Relaxed structures: amorphous B58C34H8 at 2.696 g/cm³

A learned potential made each cell by melting and quenching, and DFT then relaxed it at 0 K.

A cell of the glass, at a fixed density (B60C35H8), relaxed in r2SCAN+rVV10:
103
Lattice="8.7214 0 0 0 8.7214 0 0 0 8.7214" pbc="T T T"
C 6.424 6.028 0.02
B 3.715 0.614 0.193
B 0.804 8.685 0.228
C 1.044 4.149 0.428
B 2.498 4.819 0.425
C 6.382 3.241 0.536
B 4.976 7.154 0.559
H 7.192 7.879 0.638
B 6.553 0.389 0.732
B 1.646 7.168 0.717
B 2.189 1.455 0.841
B 4.89 3.552 0.835
C 0.04 5.123 0.998
B 0.921 2.704 1.054
C 5 8.705 1.092
B 8.169 8.443 1.189
B 2.287 8.591 1.296
B 5.914 5.887 1.483
B 7.39 3.44 1.63
B 3.338 3.666 1.565
C 0.768 6.308 1.629
B 4.282 6.318 1.892
B 7.55 1.059 2.009
C 8.368 2.367 2.034
C 3.078 5.217 2.026
C 2.379 2.505 2.065
B 4.58 4.615 2.24
C 7.954 4.749 2.322
B 8.311 6.999 2.292
B 5.8 0.801 2.376
H 4.338 2.288 2.37
B 4.216 8.095 2.392
B 1.614 5.387 2.569
C 7.173 5.971 2.577
C 2.772 8.552 2.796
B 1.016 2.848 2.948
B 8.239 8.515 2.859
C 5.041 1.904 3.079
B 8.068 3.379 3.28
C 0.589 4.434 3.347
C 4.87 7.015 3.328
B 2.575 1.494 3.434
C 6.954 0.412 3.472
C 5.312 4.209 3.492
C 5.853 2.987 3.558
B 6.164 6.088 3.682
C 1.957 7.831 3.743
H 0.455 1.119 3.829
C 0.556 7.957 3.788
B 5.814 8.14 3.913
H 4.144 6.738 4.072
C 1.226 1.83 4.186
H 3.271 3.881 4.166
B 4.06 1.631 4.373
C 7.056 2.912 4.448
B 7.309 1.4 4.69
C 5.812 4.973 4.67
H 7.628 7.137 4.722
B 3.068 2.972 4.896
B 0.66 4.645 4.986
B 2.308 7.231 5.123
B 8.579 7.899 5.182
B 1.393 3.092 5.314
C 6.733 4.045 5.485
B 4.642 5.358 5.462
B 5.542 8.07 5.539
C 1.714 5.744 5.637
B 4.508 0.6 5.738
B 0.8 1.524 5.697
C 8.142 0.695 5.819
B 3.276 5.959 5.761
C 7.974 4.967 5.85
B 7.659 6.556 5.885
B 4.31 2.321 5.978
H 1.864 0.788 6.088
B 3.682 7.745 6.092
B 0.858 7.046 6.249
B 2.019 8.329 6.413
B 5.685 3.269 6.632
C 6.48 7.367 6.562
B 6.944 0.097 6.759
B 5.587 1.518 7.015
B 1.322 2.751 7.005
C 4.508 5.564 6.99
H 7.794 2.736 7.226
B 1.456 5.65 7.179
B 3.996 1.219 7.349
C 8.408 4.862 7.273
B 8.208 1.44 7.482
B 5.612 6.597 7.565
B 3.244 8.376 7.573
C 0.824 4.096 7.661
C 4.676 4.261 7.677
B 3.839 6.766 7.814
B 1.414 7.513 7.787
B 6.706 2.512 7.916
C 6.751 0.926 8.026
B 2.878 2.223 8.077
B 1.029 1.625 8.322
C 2.413 6.256 8.338
C 3.536 3.623 8.529
B 7.827 5.507 8.535
B 5.933 4.582 8.616

A cell of the glass, at a fixed density (B61C36H9), relaxed in r2SCAN+rVV10:
106
Lattice="8.7853 0 0 0 8.7853 0 0 0 8.7853" pbc="T T T"
B 5.901 0.776 0.104
B 6.342 7.98 0.052
B 1.795 1.17 0.178
B 0.207 1.86 0.292
B 1.591 2.87 0.267
B 3.32 5.119 0.607
H 5.269 6.036 0.663
B 5.607 3.173 0.79
C 0.368 7.772 0.772
H 4.584 0.068 0.946
B 1.956 7.194 0.911
B 2.849 2.078 1.147
C 5.848 6.865 1.057
B 0.554 0.479 1.169
C 6.123 1.796 1.203
B 8.169 4.273 1.188
C 0.416 3.165 1.392
B 4.541 2.269 1.7
B 7.163 6.424 1.722
C 2.072 0.691 1.751
C 2.817 8.231 1.839
B 2.031 3.359 1.89
B 8.501 1.818 1.968
C 2.668 4.734 1.973
C 8.377 7.268 2.001
C 4.269 8.596 1.959
H 5.036 4.832 2.119
C 1.729 5.835 2.272
B 6.949 1.794 2.445
C 7.615 5.063 2.368
C 5.148 7.407 2.35
B 4.964 3.66 2.545
B 0.237 5.933 2.467
H 6.919 0.106 2.839
C 4.52 1.079 2.84
B 0.839 1.017 2.9
B 2.318 1.907 2.852
B 3.922 4.942 2.857
B 2.639 7.064 2.865
B 0.856 2.74 2.98
C 4.101 6.486 3.154
B 6.274 7.981 3.369
B 8.178 7.842 3.472
B 5.841 0.882 3.652
C 5.958 3.449 3.668
B 6.654 4.798 3.676
C 3.402 1.384 3.814
B 8.37 4.836 3.756
B 1.416 6.168 3.886
H 1.871 7.416 3.911
C 0.247 0.258 4.109
H 2.98 0.41 4.076
B 6.77 2.22 4.084
C 0.333 3.535 4.204
B 4.535 3.709 4.253
B 4.702 6.606 4.549
H 3.043 4.897 4.711
C 6.045 5.803 4.718
B 7.014 7.224 4.733
B 8.624 6.514 4.906
C 8.069 2.717 4.958
C 2.084 5.294 5.02
B 5.702 8.413 4.953
B 8.216 1.161 5.138
B 7.472 5.231 5.145
H 3.473 8.231 5.187
B 3.563 2.015 5.261
B 6.037 1.205 5.382
C 1.146 4.12 5.405
B 1.101 0.44 5.495
C 4.367 7.72 5.519
B 5.296 4.875 5.811
B 4.282 3.474 5.91
C 7.576 3.715 5.966
B 0.967 7.235 6.005
C 2.196 1.475 6.086
C 2.16 6.335 6.079
B 6.989 8.542 6.071
B 8.731 4.906 6.276
B 1.717 3.026 6.415
B 5.162 2.005 6.481
B 6.149 3.608 6.675
B 8.481 0.74 6.816
B 4.005 4.962 6.95
C 4.246 7.453 7.037
C 0.818 8.42 7.003
C 3.183 6.301 7.143
B 2.082 0.519 7.445
B 5.617 5.196 7.419
B 5.721 6.864 7.432
C 7.016 7.718 7.445
B 3.876 0.109 7.508
B 7.715 3.313 7.508
B 3.375 3.568 7.577
C 8.717 5.6 7.743
C 8.105 1.849 7.829
C 1.84 3.704 7.792
C 4.771 1.281 7.86
B 8.576 7.322 8.038
H 7.107 1.455 8.121
B 1.431 5.186 8.077
B 6.353 4.108 8.399
B 4.535 4.341 8.548
C 7.897 4.587 8.513
C 2.534 6.173 8.6
B 4.147 2.462 8.663

A cell of the glass, at a fixed density (B62C36H8), relaxed in r2SCAN+rVV10:
106
Lattice="8.8113 0 0 0 8.8113 0 0 0 8.8113" pbc="T T T"
B 7.896 6.103 0.018
C 2.385 0.573 0.313
C 8.013 1.391 0.333
B 3.646 8.328 0.341
B 1.145 8.365 0.35
B 5.765 4.213 0.477
B 7.678 7.656 0.626
B 4.872 1.777 0.664
B 3.248 5.656 0.706
B 1.531 3.604 0.773
B 5.309 0.106 0.881
B 6.539 1.361 0.91
C 3.154 7.104 1.238
C 2.078 4.902 1.391
B 8.667 2.139 1.518
H 8.144 3.442 1.528
B 8.345 5.859 1.603
H 4.036 4.227 1.726
C 1.669 7.244 1.697
B 2.45 1.34 1.836
B 5.675 2.674 1.818
C 1.329 2.447 1.856
B 6.585 8.672 1.915
B 6.14 4.448 2.131
C 1.09 5.84 2.055
B 4.129 1.93 2.346
B 7.724 7.41 2.292
C 3.197 4.479 2.366
B 4.908 8.493 2.523
B 6.909 1.571 2.608
B 7.842 4.144 2.634
B 3.949 7.022 2.61
H 8.156 1.693 2.747
C 1.256 8.191 2.72
B 3.035 3.066 2.929
B 7.098 5.884 2.89
B 5.42 5.929 2.952
C 2.238 0.327 3.144
B 6.274 7.415 3.248
C 8.783 8.039 3.222
B 6.345 3.17 3.276
B 1.257 2.894 3.369
B 3.894 5.498 3.365
B 6.14 0.4 3.551
C 0.941 5.441 3.624
C 3.486 8.416 3.592
C 0.22 4.032 3.714
B 4.539 0.807 3.776
B 4.241 2.488 4.031
H 7.473 5.703 3.995
H 0.213 6.161 3.998
B 1.672 1.308 4.308
B 2.582 2.869 4.541
C 8.245 8.359 4.502
H 3.917 5.108 4.578
C 6.8 8.17 4.557
C 5.599 3.141 4.672
C 1.903 5.485 4.739
B 5.117 5.672 4.689
B 3.525 7.367 4.705
B 0.033 1.037 4.791
C 8.401 3.73 5.068
B 5.611 0.705 5.188
B 7.726 2.175 5.325
C 2.332 4.207 5.338
C 5.772 4.473 5.399
C 4.828 7.008 5.454
C 2.255 6.617 5.554
B 2.763 1.567 5.699
C 6.158 2.079 5.677
C 5.906 8.043 5.735
B 7.373 4.644 5.806
B 1.368 0.68 5.922
H 7.768 5.958 5.948
B 0.046 8.313 5.953
B 1.565 7.849 6.234
B 1.238 3.681 6.32
B 8.58 1.248 6.546
B 8.568 2.987 6.538
B 2.841 4.52 6.77
B 3.905 1.013 6.867
B 1.386 2.075 6.905
B 5.608 4.586 6.924
C 2.811 6.032 6.907
B 4.194 6.759 6.89
C 6.555 8.058 7.116
B 5.675 2.543 7.151
B 7.937 5.61 7.215
C 7.946 8.725 7.205
C 7.731 3.985 7.425
C 3.943 8.279 7.448
B 2.414 8.326 7.743
C 5.183 5.834 7.777
B 1.667 6.743 7.751
B 1.878 3.369 7.939
C 4.267 2.13 8.014
C 6.4 3.597 7.971
B 3.644 3.652 8.041
B 0.477 4.393 7.989
C 0.454 5.929 7.953
B 6.562 6.631 7.952
B 5.318 8.313 8.129
B 2.613 1.858 8.253
H 8.108 2.039 8.295
C 8.457 8.767 8.688
C 4.427 4.907 8.782

A cell of the glass, at a fixed density (B61C36H9), relaxed in r2SCAN+rVV10:
106
Lattice="8.7853 0 0 0 8.7853 0 0 0 8.7853" pbc="T T T"
C 3.143 6.247 0.101
C 7.356 3.085 0.2
B 0.113 3.587 0.294
B 6.495 6.163 0.443
C 5.096 4.175 0.488
C 0.678 0.281 0.552
C 6.512 0.521 0.605
B 3.381 1.831 0.802
B 3.96 5.147 0.855
C 1.753 6.362 1.014
B 0.053 7.663 1.018
B 3.675 8.673 1.043
H 0.039 1.059 1.076
B 2.017 0.709 1.277
B 5.096 0.729 1.365
C 0.867 3.308 1.545
B 6.979 2.833 1.651
B 7.55 0.443 1.762
C 5.629 3.574 1.793
B 1.916 2.281 1.866
B 4.749 2.285 1.947
C 6.116 6.084 1.953
B 3.299 3.121 2.261
C 3.412 4.765 2.266
B 1.872 7.235 2.299
C 2.72 8.509 2.335
B 1.883 5.396 2.354
C 8.072 7.885 2.392
B 6.522 4.67 2.476
C 7.453 1.752 2.649
B 4.636 5.919 2.56
B 0.469 4.153 2.701
B 4.231 8.528 2.815
C 6.888 7.021 2.915
C 5.054 1.14 3.083
B 4.712 4.018 3.145
B 2.031 0.812 3.232
H 8.374 1.971 3.162
C 7.827 4.555 3.29
C 2.522 2.306 3.401
C 4.368 7.069 3.53
C 6.417 1.454 3.584
B 4.07 2.309 3.616
B 0.328 8.011 3.581
B 1.616 6.556 3.876
B 5.83 7.526 3.917
H 7.675 3.736 4.007
B 1.349 4.816 3.979
B 1.374 3.094 4.107
B 7.626 5.956 4.064
C 5.169 4.713 4.452
C 0.115 6.744 4.542
B 0.976 0.556 4.635
B 3.096 6.947 4.598
C 0.578 2.045 4.879
B 4.443 3.382 4.937
B 4.544 6.04 4.893
C 6.692 1.656 4.966
B 8.448 8.351 5.135
B 6.339 5.261 5.259
C 5.878 8.17 5.27
B 7.992 2.42 5.354
C 7.049 0.206 5.521
B 1.822 4.381 5.526
B 5.438 2.208 5.731
C 3.271 8.013 5.74
C 3.129 3.536 5.791
B 4.603 8.722 5.831
B 2.293 0.332 5.86
B 1.654 2.696 5.949
B 8.742 6.88 6.063
B 5.64 6.828 6.152
B 7.246 6.109 6.266
B 3.735 6.566 6.27
C 7.997 3.352 6.509
B 0.711 8.482 6.489
H 7.084 0.399 6.598
C 4.533 1.208 6.587
B 3.095 1.954 6.636
B 6.878 4.429 6.735
B 5.375 3.621 6.828
B 0.624 3.93 6.788
B 1.547 5.482 6.996
H 8.57 0.402 7.108
B 3.618 4.18 7.131
H 2.054 7.382 7.14
C 1.048 7.021 7.204
C 3.056 5.59 7.433
B 5.507 2.024 7.471
H 6.117 7.923 7.479
B 1.631 2.239 7.601
B 8.05 2.258 7.718
B 0.586 0.946 7.905
H 3.276 8.128 7.891
B 7.701 5.519 7.962
B 5.224 7.216 8.007
C 0.375 4.814 8.146
H 5.614 6.038 8.143
C 2.981 2.58 8.203
B 4.461 3.211 8.246
C 6.715 1.697 8.4
B 6.474 4.354 8.471
B 0.653 6.326 8.58
C 7.819 6.962 8.727
C 3.821 7.61 8.683
B 6.706 7.971 8.65

A cell of the glass, at a fixed density (B62C36H8), relaxed in r2SCAN+rVV10:
106
Lattice="8.8113 0 0 0 8.8113 0 0 0 8.8113" pbc="T T T"
B 2.227 7.767 0.051
H 1.106 1.542 0.377
B 8.714 1.551 0.403
B 1.907 3.868 0.475
B 5.143 7.256 0.54
B 4.134 4.655 0.559
C 2.635 5.277 0.632
B 6.46 8.319 0.627
C 5.091 1.651 0.745
B 6.578 5.273 0.84
C 3.525 1.745 0.867
B 6.821 3.53 0.932
C 7.988 6.074 0.869
B 4.256 3.051 1.228
C 5.128 5.823 1.181
B 8.462 2.93 1.25
B 8.141 7.629 1.36
C 1.727 7.444 1.515
C 0.986 3.627 1.638
C 1.939 6.021 1.797
H 3.989 7.899 1.841
B 5.515 0.609 1.874
B 0.545 5.139 1.909
B 5.668 2.506 2.038
B 3.209 0.946 2.122
B 8.234 1.428 2.123
C 0.726 8.107 2.328
B 7.037 8.72 2.265
B 7.27 2.984 2.438
C 4.267 8.715 2.536
C 0.759 0.775 2.735
B 4.871 5.618 2.699
B 4.456 3.761 2.818
C 2.07 1.548 2.917
C 1.713 3.101 2.851
B 6.683 1.417 3.042
B 2.831 5.524 3.041
C 8.446 5.183 3.16
H 0.51 7.464 3.181
C 2.968 3.961 3.265
C 7.338 4.205 3.377
B 5.928 4.742 3.647
B 6.587 7.822 3.776
H 4.566 1.567 3.854
B 5.667 6.436 3.931
B 4.625 8.047 3.924
B 0.173 1.571 3.951
B 3.878 6.477 4.014
C 0.76 3.034 4.051
C 8.679 5.942 4.299
B 2.623 1.753 4.435
H 1.139 8.506 4.423
B 8.644 4.186 4.536
C 6.682 1.451 4.69
C 4.059 1.491 4.804
B 7.4 6.551 4.913
B 2.793 3.969 5.009
B 1.177 6.405 4.972
B 5.877 0.081 5.108
C 8.163 1 5.082
C 1.754 2.742 5.14
B 6.848 4.028 5.098
B 3.216 7.685 5.082
B 7.513 8.376 5.083
C 6.151 2.659 5.212
C 6.101 5.486 5.228
C 1.65 7.999 5.23
C 4.271 0.096 5.377
C 2.235 5.384 5.405
C 3.479 6.196 5.626
C 4.813 2.471 5.74
C 4.11 3.76 6.023
C 8.183 3.994 6.008
B 4.75 5.228 5.955
H 8.318 2.919 6.051
C 7.932 7.381 6.172
C 0.065 1.294 6.412
H 1.772 5.004 6.351
B 1.256 0.196 6.483
B 1.121 2.483 6.496
B 0.635 7.409 6.468
B 6.64 8.237 6.63
B 6.857 6.51 6.762
H 5.781 7.263 6.781
B 3.884 0.242 6.984
C 4.605 1.781 7.145
B 4.05 6.2 7.136
B 3.644 3.043 7.398
B 8.085 4.318 7.51
B 4.824 4.488 7.568
C 2.333 0.352 7.733
B 7.907 1.354 7.689
B 1.974 3.232 7.722
B 1.23 6.609 7.814
C 6.754 0.244 7.943
B 0.86 8.26 7.948
B 1.673 4.964 8.057
B 7.248 5.679 8.1
B 5.704 1.425 8.15
B 6.434 4.187 8.211
B 2.824 6.285 8.246
B 3.939 7.618 8.21
B 2.536 1.771 8.464
B 7.72 2.912 8.462
B 0.097 5.531 8.473
B 8.211 8.796 8.721

A cell of the glass, at a fixed density (B61C36H9), relaxed in r2SCAN+rVV10:
106
Lattice="8.7853 0 0 0 8.7853 0 0 0 8.7853" pbc="T T T"
C 5.184 7.2 0.058
C 6.464 6.445 0.271
B 0.478 0.756 0.419
B 3.106 2.035 0.364
B 1.393 2.112 0.464
B 1.306 7.972 0.454
C 6.814 0.562 0.596
H 5.312 2.82 0.661
H 8.533 3.715 0.757
B 5.962 3.87 0.921
B 3.99 7.779 0.932
H 0.593 5.756 1.205
B 6.617 1.925 1.367
B 7.555 3.376 1.438
B 2.453 4.591 1.585
B 3.974 1.319 1.708
B 6.934 6.691 1.708
C 0.858 1.432 1.898
B 7.002 8.396 1.921
B 2.359 2.181 1.968
C 1.112 5.257 2.007
B 0.83 8.569 1.97
B 2.389 7.709 2.091
C 3.663 8.644 2.221
C 5.245 4.396 2.264
C 5.437 1.783 2.355
B 8.329 2.023 2.46
B 8.368 7.6 2.572
B 3.752 4.75 2.661
B 2.416 6.051 2.662
C 7.759 4.174 2.802
B 5.823 7.483 2.808
C 2.639 3.408 2.925
B 6.064 5.612 2.872
B 7.855 5.837 2.902
C 0.363 4.54 2.997
B 5.901 0.451 3.157
C 5.513 3.019 3.223
C 4.628 8.267 3.227
B 7.209 8.199 3.713
C 6.955 3.355 3.828
B 3.945 3.489 3.857
B 2.155 7.155 3.948
H 2.918 1.298 3.994
C 7.866 2.109 3.959
B 1.323 3.742 3.953
B 6.484 6.668 4.184
B 8.209 6.799 4.217
C 0.474 2.468 4.543
B 7.12 0.835 4.564
H 1.08 1.568 4.593
C 4.102 4.88 4.64
B 4.002 8.432 4.588
B 4.733 2.275 4.668
B 5.498 5.54 4.715
B 2.8 5.689 4.697
C 3.653 1.141 4.798
B 0.77 7.37 5.038
B 6.632 4.027 5.215
C 3.192 7.237 5.17
H 6.155 0.864 5.306
C 1.613 4.754 5.326
B 8.019 8.334 5.458
B 3.977 3.504 5.602
B 4.819 7.148 5.596
B 0.39 5.675 5.655
B 0.474 3.404 5.765
C 5.524 2.97 5.875
B 5.19 4.552 6.009
B 2.915 1.555 6.12
B 7.924 4.509 6.077
B 0.753 8.651 6.167
H 7.576 1.49 6.341
H 7.11 6.555 6.33
B 2.441 7.85 6.367
C 1.814 3.914 6.625
B 5.671 8.255 6.583
C 1.973 0.546 6.745
C 3.007 3.053 6.736
C 7.082 7.603 6.653
B 1.046 6.836 6.808
H 3.952 0.869 6.92
C 5.85 2.303 7.242
B 8.241 3.25 7.209
C 7.408 1.941 7.317
C 5.051 5.274 7.322
B 5.068 0.914 7.36
B 4.641 6.852 7.353
B 8.308 8.371 7.383
C 7.781 4.74 7.643
C 2.993 7.063 7.603
B 0.343 5.581 7.839
C 1.519 4.542 7.999
B 3.619 5.644 8.013
B 7.567 7.006 8.147
C 3.571 3.256 8.219
B 2.051 0.688 8.303
C 7.914 0.789 8.329
B 5.161 3.326 8.253
B 6.343 4.991 8.331
C 0.348 7.119 8.277
B 0.592 3.389 8.52
B 3.849 0.585 8.747
C 2.829 7.987 8.715
B 5.517 8.754 8.678
C 2.846 4.554 8.772
